Relaxed point defects in Ga3AsTe2Se (Cm)

Each is one defect in a periodic cell, named by the atoms that it adds and removes. Nearby atoms may have rearranged, and its site needn't be the most stable one. Unless it was free, the lattice is the bulk crystal's, which may come from another functional.

Fe in place of one Ga atom (As8FeGa23Se8Te16, charge -1, atomic moments summing to 3.6 μB), loosely relaxed in r2SCAN+rVV10:
56
Lattice="1.0941 8.1309 -6.988 1.0941 -8.1309 -6.988 -13.3613 0 0.0498" pbc="T T T"
Ga -11.167 0.001 -13.904
Se -8.888 0.002 -13.349
Te -5.958 -2.017 -11.716
Te 0.678 -0.004 -11.748
Te -5.967 2.014 -11.722
Ga -5.254 -4.057 -10.273
Ga 1.452 -2.032 -10.256
Fe -5.183 0.001 -10.286
Ga 1.449 2.03 -10.256
Ga -5.253 4.052 -10.277
Te -2.634 -4.073 -10.096
Te -9.306 -2.024 -10.064
Te -2.588 -0.002 -10.081
Te -9.31 2.021 -10.065
Te -2.634 4.069 -10.093
Ga -2.212 -6.093 -8.435
Ga -8.871 -4.063 -8.416
Ga -2.226 -2.024 -8.441
Ga -8.853 0.001 -8.363
Ga -2.225 2.025 -8.439
Ga -8.867 4.062 -8.417
Ga -2.211 6.095 -8.434
As -6.4 -0.002 -8.198
As 0.26 -6.102 -8.122
As -6.414 -4.054 -8.119
As 0.252 -2.042 -8.127
As 0.253 2.039 -8.125
As -6.41 4.048 -8.121
As 0.262 6.1 -8.121
Ga -5.616 -1.99 -6.981
Ga 1.065 0 -6.983
Ga -5.619 1.987 -6.978
Ga -5.62 -6.079 -6.95
Ga -12.266 -4.065 -6.928
Ga -12.264 4.066 -6.926
Ga -5.618 6.073 -6.949
Se -3.33 -6.102 -6.38
Se -9.991 -4.095 -6.353
Se -3.338 -2.052 -6.376
Se -3.34 2.059 -6.376
Se -9.987 4.1 -6.355
Se -3.328 6.114 -6.38
Se -10.032 0 -6.334
Te -0.414 -4.068 -4.759
Te -0.431 -0.002 -4.75
Te -0.416 4.063 -4.759
Te -7.101 -2.02 -4.743
Te -7.107 2.016 -4.74
Ga 0.352 -2.033 -3.27
Ga -6.338 0 -3.255
Ga 0.353 2.033 -3.269
Te -10.404 -2.04 -3.096
Te -3.725 -0.002 -3.109
Te -10.402 2.031 -3.095
Ga -9.961 -0.002 -1.435
As -7.506 -0.004 -1.114

Fe in place of one Ga atom (As8FeGa23Se8Te16, charge +1, atomic moments summing to 3.7 μB), loosely relaxed in r2SCAN+rVV10:
56
Lattice="1.0941 8.1309 -6.988 1.0941 -8.1309 -6.988 -13.3613 0 0.0498" pbc="T T T"
Ga 2.176 -0.002 -13.953
Se -8.907 -0.007 -13.32
Te 0.653 -0.004 -11.751
Te -6.023 -2.045 -11.738
Te -6.021 2.035 -11.74
Ga 1.432 -2.032 -10.271
Ga -5.245 -0.004 -10.256
Ga 1.431 2.028 -10.272
Ga -5.253 4.063 -10.252
Ga -5.251 -4.066 -10.249
Te -2.64 -4.072 -10.105
Te -9.322 -2.041 -10.087
Te -2.638 -0.005 -10.132
Te -9.32 2.037 -10.107
Te -2.644 4.067 -10.107
Ga -2.215 -2.026 -8.461
Fe -8.852 0.003 -8.523
Ga -2.219 2.023 -8.464
Ga -2.201 -6.092 -8.434
Ga -8.864 -4.042 -8.373
Ga -8.863 4.035 -8.392
Ga -2.202 6.088 -8.433
As 0.27 -6.099 -8.117
As -6.404 -4.063 -8.094
As 0.248 -2.04 -8.134
As -6.448 -0.002 -8.127
As 0.244 2.032 -8.137
As -6.405 4.057 -8.099
As 0.27 6.092 -8.116
Ga 1.065 -4.062 -6.965
Ga 1.045 -0.002 -6.985
Ga 1.066 4.056 -6.968
Ga -5.583 -6.098 -6.937
Ga -5.596 -2.023 -6.945
Ga -5.595 2.018 -6.946
Ga -5.587 6.093 -6.938
Se -9.97 0.037 -6.531
Se -3.305 -6.066 -6.363
Se -3.312 -1.991 -6.383
Se -3.311 2.001 -6.384
Se -3.308 6.073 -6.364
Se -10.018 -3.896 -6.326
Se -10.013 3.902 -6.342
Te -0.431 -4.055 -4.754
Te -0.43 4.051 -4.754
Te -7.103 -2.018 -4.729
Te -0.387 -0.001 -4.732
Te -7.1 2.015 -4.726
Ga 0.368 -2.043 -3.257
Ga 0.371 2.044 -3.256
Ga -6.307 -0.001 -3.245
Te -10.387 -2.046 -3.052
Te -3.696 -0.004 -3.101
Te -10.385 2.047 -3.045
Ga -9.952 -0.001 -1.394
As -7.489 -0.003 -1.107

Fe in place of one Ga atom (As8FeGa23Se8Te16, charge -3, atomic moments summing to 2.3 μB), loosely relaxed in r2SCAN+rVV10:
56
Lattice="1.0941 8.1309 -6.988 1.0941 -8.1309 -6.988 -13.3613 0 0.0498" pbc="T T T"
Se -8.885 0.004 -13.345
Te 0.674 -0.003 -11.753
Te -6.017 1.985 -11.753
Te -6.015 -1.991 -11.747
Ga -5.268 -4.01 -10.312
Ga 1.431 -2.026 -10.255
Fe -5.23 0.002 -10.335
Ga 1.433 2.026 -10.254
Ga -5.269 4.006 -10.316
Te -2.641 -4.062 -10.083
Te -2.675 -0.001 -10.082
Te -2.642 4.055 -10.085
Te -9.324 -2.014 -10.039
Te -9.321 2.007 -10.04
Ga -2.212 -6.081 -8.436
Ga -8.834 -4.052 -8.407
Ga -2.233 -1.98 -8.444
Ga -2.23 1.981 -8.444
Ga -8.834 4.051 -8.409
Ga -2.213 6.078 -8.438
Ga -8.796 -0.001 -8.322
As -6.342 -0.002 -8.254
As 0.258 -6.092 -8.114
As -6.385 -4.031 -8.125
As 0.245 -2.038 -8.11
As 0.248 2.035 -8.109
As -6.385 4.028 -8.128
As 0.258 6.087 -8.114
Ga -5.614 -1.951 -6.983
Ga 1.089 0 -6.997
Ga -5.614 1.951 -6.984
Ga -5.629 -6.059 -6.931
Ga -12.255 -4.055 -6.941
Ga -12.252 4.056 -6.941
Ga -5.629 6.055 -6.931
Se -3.322 -6.112 -6.38
Se -9.977 -4.079 -6.352
Se -3.33 -2.068 -6.365
Se -3.33 2.074 -6.367
Se -9.973 4.092 -6.352
Se -3.322 6.115 -6.38
Se -10.016 0.004 -6.307
Te -0.41 -4.063 -4.752
Te -0.409 4.056 -4.753
Te -7.105 -2.03 -4.737
Te -0.427 -0.002 -4.745
Te -7.104 2.025 -4.734
Ga 0.345 -2.032 -3.271
Ga -6.352 -0.002 -3.264
Ga 0.347 2.031 -3.271
Te -10.402 -2.039 -3.075
Te -3.733 -0.003 -3.104
Te -10.4 2.035 -3.075
Ga -9.929 0 -1.42
As -7.485 -0.004 -1.106
Ga -13.354 0 0.042

Fe in place of one Ga atom (As8FeGa23Se8Te16, charge -2, atomic moments summing to 2.8 μB), loosely relaxed in r2SCAN+rVV10:
56
Lattice="1.0941 8.1309 -6.988 1.0941 -8.1309 -6.988 -13.3613 0 0.0498" pbc="T T T"
Ga 2.182 0.001 -13.958
Se -8.898 0.007 -13.362
Te -5.998 -2.014 -11.737
Te 0.668 -0.003 -11.743
Te -5.997 2.006 -11.742
Ga -5.263 -4.025 -10.296
Fe -5.223 0 -10.342
Ga -5.263 4.021 -10.298
Ga 1.451 -2.028 -10.242
Ga 1.451 2.027 -10.242
Te -2.637 -4.057 -10.087
Te -9.308 -2.024 -10.061
Te -2.66 -0.001 -10.068
Te -9.308 2.017 -10.06
Te -2.637 4.053 -10.083
Ga -2.228 -6.083 -8.44
Ga -8.837 -4.059 -8.416
Ga -2.241 -1.986 -8.437
Ga -8.799 -0.001 -8.353
Ga -2.24 1.987 -8.434
Ga -8.836 4.058 -8.416
Ga -2.228 6.085 -8.438
As -6.348 -0.004 -8.253
As 0.25 -6.097 -8.122
As -6.388 -4.042 -8.12
As 0.244 -2.041 -8.117
As 0.246 2.039 -8.116
As -6.387 4.034 -8.122
As 0.251 6.094 -8.12
Ga -5.619 -1.959 -6.982
Ga 1.079 0 -6.984
Ga -5.62 1.953 -6.98
Ga -5.629 -6.063 -6.922
Ga -12.26 -4.061 -6.93
Ga -12.257 4.062 -6.929
Ga -5.631 6.056 -6.922
Se -3.325 -6.114 -6.379
Se -9.984 -4.104 -6.364
Se -3.339 -2.077 -6.362
Se -3.339 2.086 -6.361
Se -9.981 4.116 -6.363
Se -3.327 6.127 -6.378
Se -10.018 0.002 -6.338
Te -0.408 -4.07 -4.754
Te -0.408 4.064 -4.754
Te -7.095 -2.026 -4.733
Te -0.425 -0.002 -4.749
Te -7.098 2.02 -4.732
Ga 0.355 -2.033 -3.261
Ga -6.345 -0.001 -3.256
Ga 0.357 2.033 -3.261
Te -10.4 -2.04 -3.095
Te -3.728 -0.002 -3.109
Te -10.398 2.033 -3.094
Ga -9.934 -0.002 -1.433
As -7.487 -0.005 -1.105

Fe in place of one Ga atom (As8FeGa23Se8Te16, atomic moments summing to 4.3 μB), loosely relaxed in r2SCAN+rVV10:
56
Lattice="1.0941 8.1309 -6.988 1.0941 -8.1309 -6.988 -13.3613 0 0.0498" pbc="T T T"
Ga 2.182 0 -13.964
Se -8.905 -0.002 -13.333
Te -6.009 -2.036 -11.722
Te 0.674 -0.003 -11.749
Te -6.008 2.028 -11.723
Ga 1.447 -2.034 -10.265
Ga 1.445 2.035 -10.266
Ga -5.248 -4.069 -10.24
Ga -5.222 -0.002 -10.236
Ga -5.248 4.066 -10.241
Te -2.638 -4.072 -10.107
Te -9.315 -2.051 -10.074
Te -2.616 -0.005 -10.111
Te -9.316 2.048 -10.082
Te -2.639 4.067 -10.108
Fe -8.847 0 -8.479
Ga -2.207 -6.096 -8.437
Ga -8.885 -4.062 -8.395
Ga -2.208 -2.036 -8.446
Ga -2.21 2.034 -8.448
Ga -8.885 4.061 -8.407
Ga -2.207 6.095 -8.437
As 0.261 -6.098 -8.122
As -6.418 -4.065 -8.096
As 0.255 -2.043 -8.131
As -6.432 -0.003 -8.114
As 0.252 2.039 -8.132
As -6.419 4.059 -8.099
As 0.261 6.093 -8.122
Ga 1.08 -4.066 -6.966
Ga -5.587 -2.025 -6.953
Ga 1.058 0 -6.987
Ga -5.589 2.023 -6.954
Ga 1.084 4.065 -6.968
Ga -5.594 -6.097 -6.945
Ga -5.597 6.094 -6.946
Se -9.991 0.01 -6.482
Se -3.316 -6.091 -6.372
Se -3.31 -2.024 -6.377
Se -3.311 2.028 -6.379
Se -3.318 6.092 -6.373
Se -10.006 -4.027 -6.335
Se -10 4.031 -6.344
Te -0.431 -4.061 -4.756
Te -0.426 4.057 -4.756
Te -7.097 -2.026 -4.731
Te -0.412 -0.002 -4.745
Te -7.099 2.02 -4.732
Ga 0.358 -2.036 -3.267
Ga 0.359 2.036 -3.267
Ga -6.321 -0.001 -3.242
Te -10.397 -2.03 -3.088
Te -3.711 -0.003 -3.111
Te -10.396 2.031 -3.083
Ga -9.977 0 -1.418
As -7.511 -0.002 -1.109
